Relaxed structures from a DFT study of SiF4 adsorbed on Si(100)-(2×1), with one OH and one H on each dimer, and every OH on the same side of the row

They can include metastable forms and reference structures, such as a clean host or a free molecule. Learned potentials proposed many of the starting structures, and made any amorphous part.

A slab (F4H24O4Si57), relaxed in r2SCAN+rVV10 with the first 32 atoms held:
89
Lattice="10.8715 0 0 0 10.8715 0 0 0 28" pbc="T T F"
H 0.806 0.806 5.006
H 6.239 0.804 5
H 1.912 1.912 5.006
H 7.35 1.914 5
H 3.524 3.524 5.006
H 8.957 3.522 5
H 4.63 4.63 5.006
H 10.068 4.632 5
H 0.804 6.239 5
H 6.242 6.242 5.006
H 7.348 7.348 5.006
H 1.914 7.35 5
H 3.522 8.957 5
H 8.959 8.959 5.006
H 4.632 10.068 5
H 10.066 10.066 5.006
Si 0 0 5.928
Si 5.436 0 5.928
Si 2.718 2.718 5.928
Si 8.154 2.718 5.928
Si 0 5.436 5.928
Si 5.436 5.436 5.928
Si 2.718 8.154 5.928
Si 8.154 8.154 5.928
Si 4.077 1.359 7.287
Si 9.513 1.359 7.287
Si 1.359 4.077 7.287
Si 6.795 4.077 7.287
Si 4.077 6.795 7.287
Si 9.513 6.795 7.287
Si 1.359 9.513 7.287
Si 6.795 9.513 7.287
Si 8.132 0.026 8.644
Si 5.461 2.706 8.642
Si 10.848 2.738 8.646
Si 8.17 5.406 8.643
Si 2.697 5.461 8.645
Si 0.033 8.136 8.64
Si 5.411 8.175 8.644
Si 2.731 10.845 8.645
Si 1.344 1.347 9.928
Si 4.083 4.087 9.926
Si 6.778 6.777 9.92
Si 9.532 9.525 9.913
Si 6.8 1.373 10.076
Si 9.507 4.071 10.082
Si 1.37 6.806 10.083
Si 4.065 9.505 10.08
Si 2.744 2.687 11.212
Si 8.199 8.112 11.183
Si 10.86 0.003 11.285
Si 5.417 5.446 11.285
Si 5.427 0.011 11.445
Si 8.154 2.716 11.501
Si 0.008 5.434 11.454
Si 2.721 8.155 11.512
Si 1.441 3.985 12.647
Si 6.897 9.434 12.59
Si 4.014 1.421 12.733
Si 6.72 4.148 12.745
Si 9.464 6.857 12.717
Si 9.566 1.295 12.798
Si 4.12 6.725 12.815
Si 1.294 9.591 12.759
Si 7.674 5.94 13.94
Si 6.013 7.681 13.856
Si 8.614 10.306 13.926
Si 2.214 0.523 13.959
Si 0.52 2.256 13.954
Si 4.932 3.213 13.955
Si 3.166 4.867 13.973
Si 10.373 8.646 13.951
H 2.584 0.19 15.364
H 5.293 2.833 15.354
H 8.022 5.622 15.355
O 5.723 8.349 15.42
H 10.706 8.269 15.357
O 7.869 10.485 15.422
O 0.111 2.775 15.473
O 2.456 5.042 15.466
F 3.292 8.381 15.564
H 6.294 9.099 15.668
H 0.683 3.473 15.819
H 8.373 0.012 16.138
H 3.007 5.344 16.197
F 4.847 6.35 16.382
Si 4.279 7.825 16.68
F 5.019 8.844 17.641
F 3.159 7.332 17.716

A slab (F4H24O4Si57), relaxed in r2SCAN+rVV10 with the first 32 atoms held:
89
Lattice="10.8715 0 0 0 10.8715 0 0 0 28" pbc="T T F"
H 0.806 0.806 5.006
H 6.239 0.804 5
H 1.912 1.912 5.006
H 7.35 1.914 5
H 3.524 3.524 5.006
H 8.957 3.522 5
H 4.63 4.63 5.006
H 10.068 4.632 5
H 0.804 6.239 5
H 6.242 6.242 5.006
H 7.348 7.348 5.006
H 1.914 7.35 5
H 3.522 8.957 5
H 8.959 8.959 5.006
H 4.632 10.068 5
H 10.066 10.066 5.006
Si 0 0 5.928
Si 5.436 0 5.928
Si 2.718 2.718 5.928
Si 8.154 2.718 5.928
Si 0 5.436 5.928
Si 5.436 5.436 5.928
Si 2.718 8.154 5.928
Si 8.154 8.154 5.928
Si 4.077 1.359 7.287
Si 9.513 1.359 7.287
Si 1.359 4.077 7.287
Si 6.795 4.077 7.287
Si 4.077 6.795 7.287
Si 9.513 6.795 7.287
Si 1.359 9.513 7.287
Si 6.795 9.513 7.287
Si 8.131 0.026 8.643
Si 5.458 2.706 8.645
Si 10.847 2.74 8.645
Si 8.169 5.41 8.644
Si 2.698 5.459 8.645
Si 0.031 8.133 8.641
Si 5.412 8.175 8.645
Si 2.736 10.844 8.643
Si 1.352 1.351 9.919
Si 4.082 4.089 9.932
Si 6.781 6.783 9.925
Si 9.523 9.519 9.911
Si 6.798 1.37 10.077
Si 9.504 4.074 10.08
Si 1.368 6.798 10.081
Si 4.072 9.507 10.082
Si 2.736 2.693 11.22
Si 8.184 8.127 11.202
Si 5.426 5.445 11.284
Si 10.868 10.87 11.256
Si 5.437 0.006 11.457
Si 8.15 2.72 11.496
Si 0.005 5.431 11.458
Si 2.729 8.145 11.5
Si 6.886 9.43 12.641
Si 4.016 1.421 12.728
Si 1.435 3.986 12.672
Si 9.453 6.853 12.714
Si 1.294 9.582 12.731
Si 9.576 1.289 12.757
Si 6.721 4.151 12.756
Si 4.143 6.734 12.809
Si 2.222 0.502 13.941
Si 0.515 2.222 13.944
Si 7.666 5.949 13.949
Si 5.989 7.695 13.945
Si 10.37 8.65 13.929
Si 8.629 10.334 13.926
Si 4.928 3.208 13.965
Si 3.19 4.885 13.959
H 2.589 0.138 15.343
H 8.062 5.601 15.346
H 10.727 8.275 15.334
H 5.28 2.826 15.363
O 7.985 10.611 15.442
O 0.042 2.653 15.479
O 2.656 5.123 15.528
O 5.646 8.271 15.475
H 2.14 5.923 15.673
H 6.211 8.998 15.768
H 0.667 3.204 15.963
H 8.515 0.251 16.061
F 5.323 5.764 16.427
F 3.366 7.5 16.765
Si 4.537 6.687 17.417
F 5.508 7.64 18.186
F 3.882 5.749 18.486

A slab (F4H24O4Si57), relaxed in r2SCAN+rVV10 with the first 32 atoms held:
89
Lattice="10.8715 0 0 0 10.8715 0 0 0 28" pbc="T T F"
H 0.806 0.806 5.006
H 6.239 0.804 5
H 1.912 1.912 5.006
H 7.35 1.914 5
H 3.524 3.524 5.006
H 8.957 3.522 5
H 4.63 4.63 5.006
H 10.068 4.632 5
H 0.804 6.239 5
H 6.242 6.242 5.006
H 7.348 7.348 5.006
H 1.914 7.35 5
H 3.522 8.957 5
H 8.959 8.959 5.006
H 4.632 10.068 5
H 10.066 10.066 5.006
Si 0 0 5.928
Si 5.436 0 5.928
Si 2.718 2.718 5.928
Si 8.154 2.718 5.928
Si 0 5.436 5.928
Si 5.436 5.436 5.928
Si 2.718 8.154 5.928
Si 8.154 8.154 5.928
Si 4.077 1.359 7.287
Si 9.513 1.359 7.287
Si 1.359 4.077 7.287
Si 6.795 4.077 7.287
Si 4.077 6.795 7.287
Si 9.513 6.795 7.287
Si 1.359 9.513 7.287
Si 6.795 9.513 7.287
Si 8.129 0.022 8.645
Si 5.451 2.692 8.644
Si 10.852 2.741 8.645
Si 8.185 5.415 8.641
Si 2.694 5.457 8.645
Si 0.018 8.126 8.643
Si 5.413 8.18 8.642
Si 2.74 10.859 8.646
Si 1.364 1.371 9.932
Si 4.064 4.066 9.925
Si 6.805 6.801 9.911
Si 9.505 9.505 9.919
Si 6.787 1.356 10.08
Si 9.522 4.08 10.081
Si 1.355 6.789 10.082
Si 4.08 9.523 10.077
Si 5.466 5.41 11.203
Si 0.018 10.847 11.22
Si 2.708 2.727 11.284
Si 8.15 8.152 11.256
Si 5.432 0.002 11.496
Si 8.159 2.713 11.459
Si 0.011 5.427 11.5
Si 2.719 8.159 11.457
Si 4.168 6.712 12.642
Si 9.588 1.268 12.673
Si 6.735 4.135 12.714
Si 9.448 6.864 12.731
Si 1.298 9.575 12.728
Si 4.004 1.433 12.756
Si 1.426 4.016 12.808
Si 6.858 9.442 12.757
Si 4.949 3.23 13.949
Si 3.272 4.976 13.945
Si 7.652 5.932 13.929
Si 5.911 7.616 13.926
Si 10.376 8.656 13.94
Si 8.669 10.375 13.944
Si 2.21 0.49 13.964
Si 0.473 2.167 13.959
H 5.345 2.883 15.345
H 8.01 5.557 15.334
H 10.743 8.292 15.342
H 2.562 0.107 15.363
O 5.268 7.895 15.443
O 10.812 2.406 15.528
O 2.928 5.549 15.476
O 8.195 10.806 15.479
H 10.307 3.212 15.677
H 3.492 6.276 15.77
H 8.819 0.487 15.962
H 5.798 8.407 16.06
F 2.615 3.034 16.418
F 0.662 4.766 16.794
Si 1.842 3.95 17.425
F 2.824 4.899 18.186
F 1.203 3.004 18.497
